Relaxed crystal structures

K2Eu(CO3)2 (R-3m), relaxed in r2SCAN:
{"group": "R-3m", "cell": {"a": 5.457, "c": 18.964}, "sites": [["K", "6c", 0, 0, 0.2041], ["Eu", "3a", 0, 0, 0], ["C", "6c", 0, 0, 0.4178], ["O", "18h", 0.1364, 0.8636, 0.582]]}

K2Ni(CO3)2 (R-3m), relaxed in r2SCAN:
{"group": "R-3m", "cell": {"a": 5.126, "c": 17.126}, "sites": [["K", "6c", 0, 0, 0.2097], ["Ni", "3a", 0, 0, 0], ["C", "6c", 0, 0, 0.4031], ["O", "18h", 0.1452, 0.8548, 0.5944]]}

K2Mn(BO3)2 (R-3m), relaxed in r2SCAN:
{"group": "R-3m", "cell": {"a": 5.04, "c": 17.056}, "sites": [["K", "6c", 0, 0, 0.2073], ["Mn", "3a", 0, 0, 0], ["B", "6c", 0, 0, 0.3938], ["O", "18h", 0.1576, 0.8424, 0.6009]]}

K2Co(CO3)2 (R-3m), relaxed in r2SCAN:
{"group": "R-3m", "cell": {"a": 5.158, "c": 17.175}, "sites": [["K", "6c", 0, 0, 0.21], ["Co", "3a", 0, 0, 0], ["C", "6c", 0, 0, 0.4044], ["O", "18h", 0.1441, 0.8559, 0.5935]]}

K2Cu(CO3)2 (C2/m), relaxed in r2SCAN:
{"group": "C2/m", "cell": {"a": 11.034, "b": 4.902, "c": 6.191, "beta": 116.24}, "sites": [["K", "4i", 0.1916, 0, 0.69], ["Cu", "2a", 0, 0, 0], ["C", "4i", 0.4906, 0, 0.2203], ["O", "4i", 0.3673, 0, 0.1667], ["O", "8j", 0.0598, 0.2738, 0.2523]]}

K2Ni(CO3)2 (C2/m), relaxed in r2SCAN:
{"group": "C2/m", "cell": {"a": 8.888, "b": 5.118, "c": 6.338, "beta": 115.82}, "sites": [["K", "4i", 0.2072, 0, 0.6303], ["Ni", "2a", 0, 0, 0], ["C", "4i", 0.4089, 0, 0.2087], ["O", "4i", 0.2615, 0, 0.199], ["O", "8j", -0.013, 0.2824, 0.2245]]}
